Relaxed structures from a DFT study of CH4 adsorbed on Ir(111) precovered with 7.8 CH per nm²

They can include metastable forms and reference structures, such as a clean host or a free molecule. Learned potentials proposed many of the starting structures, and made any amorphous part.

A slab (C9H12Ir96), relaxed in rev-vdW-DF2 with the first 64 atoms held:
117
Lattice="10.9144 0 0 -5.4572 9.4522 0 0 0 30" pbc="T T F"
Ir 1.364 0.788 6
Ir 4.093 0.788 6
Ir 6.822 0.788 6
Ir 9.55 0.788 6
Ir 0 3.151 6
Ir 2.729 3.151 6
Ir 5.457 3.151 6
Ir 8.186 3.151 6
Ir -1.364 5.514 6
Ir 1.364 5.514 6
Ir 4.093 5.514 6
Ir 6.822 5.514 6
Ir -2.729 7.877 6
Ir 0 7.877 6
Ir 2.729 7.877 6
Ir 5.457 7.877 6
Ir 0 0 8.228
Ir 2.729 0 8.228
Ir 5.457 0 8.228
Ir 8.186 0 8.228
Ir -1.364 2.363 8.228
Ir 1.364 2.363 8.228
Ir 4.093 2.363 8.228
Ir 6.822 2.363 8.228
Ir -2.729 4.726 8.228
Ir 0 4.726 8.228
Ir 2.729 4.726 8.228
Ir 5.457 4.726 8.228
Ir -4.093 7.089 8.228
Ir -1.364 7.089 8.228
Ir 1.364 7.089 8.228
Ir 4.093 7.089 8.228
Ir 0 1.575 10.456
Ir 2.729 1.575 10.456
Ir 5.457 1.575 10.456
Ir 8.186 1.575 10.456
Ir -1.364 3.938 10.456
Ir 1.364 3.938 10.456
Ir 4.093 3.938 10.456
Ir 6.822 3.938 10.456
Ir -2.729 6.301 10.456
Ir 0 6.301 10.456
Ir 2.729 6.301 10.456
Ir 5.457 6.301 10.456
Ir -4.093 8.665 10.456
Ir -1.364 8.665 10.456
Ir 1.364 8.665 10.456
Ir 4.093 8.665 10.456
Ir 1.364 0.788 12.684
Ir 4.093 0.788 12.684
Ir 6.822 0.788 12.684
Ir 9.55 0.788 12.684
Ir 0 3.151 12.684
Ir 2.729 3.151 12.684
Ir 5.457 3.151 12.684
Ir 8.186 3.151 12.684
Ir -1.364 5.514 12.684
Ir 1.364 5.514 12.684
Ir 4.093 5.514 12.684
Ir 6.822 5.514 12.684
Ir -2.729 7.877 12.684
Ir 0 7.877 12.684
Ir 2.729 7.877 12.684
Ir 5.457 7.877 12.684
Ir 2.731 0.008 14.921
Ir 5.452 0.005 14.868
Ir -1.364 2.363 14.867
Ir 1.369 2.376 14.923
Ir 4.101 2.367 14.908
Ir 6.826 2.358 14.881
Ir 0.001 4.732 14.876
Ir 2.736 4.726 14.874
Ir 5.464 4.72 14.883
Ir 8.186 4.723 14.935
Ir -4.076 7.077 14.875
Ir -1.363 7.088 14.865
Ir 1.364 7.078 14.931
Ir 4.108 7.08 14.917
Ir 2.736 9.448 14.912
Ir -5.452 9.45 14.905
Ir 5.478 1.56 17.138
Ir 8.215 1.608 17.129
Ir 6.824 3.884 17.134
Ir -0.058 6.278 17.131
Ir -2.698 6.352 17.136
Ir -1.3 8.639 17.148
Ir 0.023 1.536 17.247
Ir 2.709 1.562 17.165
Ir 4.097 3.892 17.236
Ir 1.389 3.962 17.231
Ir 5.505 6.304 17.246
Ir 4.048 8.623 17.15
Ir -4.08 8.688 17.24
Ir -1.385 3.932 17.253
Ir 2.75 6.33 17.267
Ir 1.395 8.654 17.262
C 5.424 0.035 18.45
C 5.538 4.656 18.444
C 1.426 0.811 18.52
C 9.51 2.29 18.479
C 2.749 4.728 18.501
C -0.02 4.796 18.459
C -4.001 7.097 18.473
C 2.781 7.912 18.538
H 5.361 0.076 19.545
H 5.584 4.657 19.541
H 1.458 0.826 19.616
H 9.486 2.276 19.576
H 2.751 4.734 19.599
H 0.024 4.822 19.555
H -3.952 7.038 19.568
H 2.824 7.938 19.633
H 0.187 7.174 20.295
C 0.411 7.069 21.364
H 1.299 6.437 21.491
H 0.604 8.056 21.802
H -0.442 6.606 21.875

A slab (C9H12Ir96), relaxed in rev-vdW-DF2 with the first 64 atoms held:
117
Lattice="10.9144 0 0 -5.4572 9.4522 0 0 0 30" pbc="T T F"
Ir 1.364 0.788 6
Ir 4.093 0.788 6
Ir 6.822 0.788 6
Ir 9.55 0.788 6
Ir 0 3.151 6
Ir 2.729 3.151 6
Ir 5.457 3.151 6
Ir 8.186 3.151 6
Ir -1.364 5.514 6
Ir 1.364 5.514 6
Ir 4.093 5.514 6
Ir 6.822 5.514 6
Ir -2.729 7.877 6
Ir 0 7.877 6
Ir 2.729 7.877 6
Ir 5.457 7.877 6
Ir 0 0 8.228
Ir 2.729 0 8.228
Ir 5.457 0 8.228
Ir 8.186 0 8.228
Ir -1.364 2.363 8.228
Ir 1.364 2.363 8.228
Ir 4.093 2.363 8.228
Ir 6.822 2.363 8.228
Ir -2.729 4.726 8.228
Ir 0 4.726 8.228
Ir 2.729 4.726 8.228
Ir 5.457 4.726 8.228
Ir -4.093 7.089 8.228
Ir -1.364 7.089 8.228
Ir 1.364 7.089 8.228
Ir 4.093 7.089 8.228
Ir 0 1.575 10.456
Ir 2.729 1.575 10.456
Ir 5.457 1.575 10.456
Ir 8.186 1.575 10.456
Ir -1.364 3.938 10.456
Ir 1.364 3.938 10.456
Ir 4.093 3.938 10.456
Ir 6.822 3.938 10.456
Ir -2.729 6.301 10.456
Ir 0 6.301 10.456
Ir 2.729 6.301 10.456
Ir 5.457 6.301 10.456
Ir -4.093 8.665 10.456
Ir -1.364 8.665 10.456
Ir 1.364 8.665 10.456
Ir 4.093 8.665 10.456
Ir 1.364 0.788 12.684
Ir 4.093 0.788 12.684
Ir 6.822 0.788 12.684
Ir 9.55 0.788 12.684
Ir 0 3.151 12.684
Ir 2.729 3.151 12.684
Ir 5.457 3.151 12.684
Ir 8.186 3.151 12.684
Ir -1.364 5.514 12.684
Ir 1.364 5.514 12.684
Ir 4.093 5.514 12.684
Ir 6.822 5.514 12.684
Ir -2.729 7.877 12.684
Ir 0 7.877 12.684
Ir 2.729 7.877 12.684
Ir 5.457 7.877 12.684
Ir 10.905 0.001 14.875
Ir 1.377 2.354 14.892
Ir 4.112 2.354 14.911
Ir 6.831 2.356 14.884
Ir 9.54 2.367 14.9
Ir -2.719 4.717 14.884
Ir -0.001 4.733 14.857
Ir 2.73 4.729 14.923
Ir 5.477 4.72 14.904
Ir -4.087 7.089 14.907
Ir -1.354 7.089 14.93
Ir 1.354 7.089 14.871
Ir 4.106 7.086 14.902
Ir -2.726 9.443 14.899
Ir 0.005 9.448 14.887
Ir 2.713 9.439 14.918
Ir 2.752 1.641 17.13
Ir 8.215 1.554 17.135
Ir 0.078 6.247 17.128
Ir 5.414 6.246 17.13
Ir 4.123 8.687 17.138
Ir -0.014 1.587 17.174
Ir 5.463 1.574 17.226
Ir 1.322 3.878 17.188
Ir -1.287 3.953 17.155
Ir 6.849 3.951 17.231
Ir -2.715 6.332 17.216
Ir -4.079 8.659 17.239
Ir -1.407 8.67 17.223
Ir 4.069 3.95 17.321
Ir 2.771 6.329 17.254
Ir 1.38 8.642 17.252
C 10.872 0.035 18.449
C 6.899 2.334 18.432
C -2.628 4.74 18.443
C 2.63 3.098 18.493
C 4.15 5.583 18.533
C 1.34 7.015 18.483
C -2.737 7.87 18.535
C -0.043 9.447 18.479
H 10.817 0.064 19.545
H 6.975 2.286 19.526
H -2.586 4.689 19.538
H 2.576 3.078 19.588
H 4.173 5.622 19.629
H 1.266 7.006 19.579
H -2.729 7.858 19.63
H -0.02 9.433 19.576
H 2.898 0.741 20.375
H 4.144 1.645 21.282
C 3.291 0.96 21.375
H 3.62 0.031 21.858
H 2.511 1.429 21.987

A slab (C9H12Ir96), relaxed in rev-vdW-DF2 with the first 64 atoms held:
117
Lattice="10.9144 0 0 -5.4572 9.4522 0 0 0 30" pbc="T T F"
Ir 1.364 0.788 6
Ir 4.093 0.788 6
Ir 6.822 0.788 6
Ir 9.55 0.788 6
Ir 0 3.151 6
Ir 2.729 3.151 6
Ir 5.457 3.151 6
Ir 8.186 3.151 6
Ir -1.364 5.514 6
Ir 1.364 5.514 6
Ir 4.093 5.514 6
Ir 6.822 5.514 6
Ir -2.729 7.877 6
Ir 0 7.877 6
Ir 2.729 7.877 6
Ir 5.457 7.877 6
Ir 0 0 8.228
Ir 2.729 0 8.228
Ir 5.457 0 8.228
Ir 8.186 0 8.228
Ir -1.364 2.363 8.228
Ir 1.364 2.363 8.228
Ir 4.093 2.363 8.228
Ir 6.822 2.363 8.228
Ir -2.729 4.726 8.228
Ir 0 4.726 8.228
Ir 2.729 4.726 8.228
Ir 5.457 4.726 8.228
Ir -4.093 7.089 8.228
Ir -1.364 7.089 8.228
Ir 1.364 7.089 8.228
Ir 4.093 7.089 8.228
Ir 0 1.575 10.456
Ir 2.729 1.575 10.456
Ir 5.457 1.575 10.456
Ir 8.186 1.575 10.456
Ir -1.364 3.938 10.456
Ir 1.364 3.938 10.456
Ir 4.093 3.938 10.456
Ir 6.822 3.938 10.456
Ir -2.729 6.301 10.456
Ir 0 6.301 10.456
Ir 2.729 6.301 10.456
Ir 5.457 6.301 10.456
Ir -4.093 8.665 10.456
Ir -1.364 8.665 10.456
Ir 1.364 8.665 10.456
Ir 4.093 8.665 10.456
Ir 1.364 0.788 12.684
Ir 4.093 0.788 12.684
Ir 6.822 0.788 12.684
Ir 9.55 0.788 12.684
Ir 0 3.151 12.684
Ir 2.729 3.151 12.684
Ir 5.457 3.151 12.684
Ir 8.186 3.151 12.684
Ir -1.364 5.514 12.684
Ir 1.364 5.514 12.684
Ir 4.093 5.514 12.684
Ir 6.822 5.514 12.684
Ir -2.729 7.877 12.684
Ir 0 7.877 12.684
Ir 2.729 7.877 12.684
Ir 5.457 7.877 12.684
Ir 0.012 0.001 14.897
Ir 2.739 0.005 14.929
Ir 5.447 0 14.87
Ir 8.192 0.003 14.914
Ir 1.362 2.366 14.915
Ir 4.099 2.361 14.887
Ir 6.807 2.357 14.909
Ir 9.542 2.363 14.874
Ir -2.723 4.727 14.929
Ir 0.011 4.719 14.871
Ir 2.746 4.718 14.887
Ir 5.47 4.715 14.889
Ir -4.079 7.08 14.879
Ir -1.365 7.083 14.863
Ir 1.369 7.083 14.926
Ir 4.106 7.083 14.908
Ir 8.213 1.612 17.137
Ir 6.841 3.91 17.138
Ir 1.392 3.99 17.133
Ir -2.697 6.347 17.133
Ir -0.041 6.272 17.143
Ir -1.289 8.615 17.132
Ir 0.005 1.53 17.249
Ir 2.685 1.574 17.224
Ir 4.067 3.942 17.228
Ir 2.744 6.313 17.184
Ir 5.479 6.316 17.241
Ir 4.05 8.633 17.154
Ir -4.08 8.689 17.231
Ir 5.484 1.548 17.251
Ir -1.372 3.934 17.274
Ir 1.404 8.646 17.258
C 5.519 4.695 18.431
C 0.082 4.769 18.442
C 1.367 0.78 18.544
C 4.051 2.349 18.474
C 9.505 2.299 18.494
C -4.009 7.098 18.461
C 2.787 7.832 18.499
C -0.013 9.374 18.481
H 5.586 4.648 19.526
H 0.145 4.774 19.539
H 1.374 0.777 19.64
H 4.077 2.338 19.571
H 9.485 2.283 19.591
H -3.96 7.038 19.556
H 2.837 7.817 19.595
H -0.092 9.365 19.576
H -1.308 7.03 20.1
C -1.296 7.035 21.197
H -1.769 6.119 21.573
H -0.258 7.081 21.552
H -1.846 7.909 21.569

A slab (C9H12Ir96), relaxed in rev-vdW-DF2 with the first 64 atoms held:
117
Lattice="10.9144 0 0 -5.4572 9.4522 0 0 0 30" pbc="T T F"
Ir 1.364 0.788 6
Ir 4.093 0.788 6
Ir 6.822 0.788 6
Ir 9.55 0.788 6
Ir 0 3.151 6
Ir 2.729 3.151 6
Ir 5.457 3.151 6
Ir 8.186 3.151 6
Ir -1.364 5.514 6
Ir 1.364 5.514 6
Ir 4.093 5.514 6
Ir 6.822 5.514 6
Ir -2.729 7.877 6
Ir 0 7.877 6
Ir 2.729 7.877 6
Ir 5.457 7.877 6
Ir 0 0 8.228
Ir 2.729 0 8.228
Ir 5.457 0 8.228
Ir 8.186 0 8.228
Ir -1.364 2.363 8.228
Ir 1.364 2.363 8.228
Ir 4.093 2.363 8.228
Ir 6.822 2.363 8.228
Ir -2.729 4.726 8.228
Ir 0 4.726 8.228
Ir 2.729 4.726 8.228
Ir 5.457 4.726 8.228
Ir -4.093 7.089 8.228
Ir -1.364 7.089 8.228
Ir 1.364 7.089 8.228
Ir 4.093 7.089 8.228
Ir 0 1.575 10.456
Ir 2.729 1.575 10.456
Ir 5.457 1.575 10.456
Ir 8.186 1.575 10.456
Ir -1.364 3.938 10.456
Ir 1.364 3.938 10.456
Ir 4.093 3.938 10.456
Ir 6.822 3.938 10.456
Ir -2.729 6.301 10.456
Ir 0 6.301 10.456
Ir 2.729 6.301 10.456
Ir 5.457 6.301 10.456
Ir -4.093 8.665 10.456
Ir -1.364 8.665 10.456
Ir 1.364 8.665 10.456
Ir 4.093 8.665 10.456
Ir 1.364 0.788 12.684
Ir 4.093 0.788 12.684
Ir 6.822 0.788 12.684
Ir 9.55 0.788 12.684
Ir 0 3.151 12.684
Ir 2.729 3.151 12.684
Ir 5.457 3.151 12.684
Ir 8.186 3.151 12.684
Ir -1.364 5.514 12.684
Ir 1.364 5.514 12.684
Ir 4.093 5.514 12.684
Ir 6.822 5.514 12.684
Ir -2.729 7.877 12.684
Ir 0 7.877 12.684
Ir 2.729 7.877 12.684
Ir 5.457 7.877 12.684
Ir 10.904 0.001 14.874
Ir 1.378 2.353 14.892
Ir 4.112 2.354 14.911
Ir 6.831 2.357 14.884
Ir 9.54 2.367 14.899
Ir -2.719 4.718 14.885
Ir -0.001 4.733 14.858
Ir 2.73 4.729 14.923
Ir 5.476 4.72 14.904
Ir -4.087 7.089 14.908
Ir -1.354 7.089 14.931
Ir 1.354 7.089 14.871
Ir 4.106 7.086 14.902
Ir -2.727 9.443 14.898
Ir 0.005 9.449 14.887
Ir 2.713 9.439 14.918
Ir 2.753 1.639 17.129
Ir 8.216 1.555 17.135
Ir 0.078 6.248 17.127
Ir 5.413 6.245 17.131
Ir 4.122 8.687 17.137
Ir -0.015 1.587 17.174
Ir 5.464 1.575 17.225
Ir 1.323 3.876 17.19
Ir -1.288 3.954 17.154
Ir 6.849 3.952 17.231
Ir -2.714 6.333 17.221
Ir -4.08 8.659 17.238
Ir -1.407 8.671 17.222
Ir 4.068 3.95 17.323
Ir 2.77 6.329 17.254
Ir 1.378 8.643 17.254
C 10.872 0.035 18.448
C 6.9 2.335 18.431
C -2.627 4.739 18.444
C 2.631 3.09 18.496
C 4.149 5.583 18.535
C 1.34 7.016 18.483
C -2.736 7.878 18.536
C -0.046 9.449 18.48
H 10.816 0.065 19.544
H 6.975 2.288 19.526
H -2.582 4.684 19.539
H 2.577 3.062 19.592
H 4.172 5.623 19.63
H 1.264 7.004 19.578
H -2.729 7.876 19.633
H -0.026 9.436 19.577
H 0.127 4.401 20.186
C 0.045 4.793 21.207
H -0.551 5.715 21.194
H 1.046 5.014 21.601
H -0.442 4.052 21.853
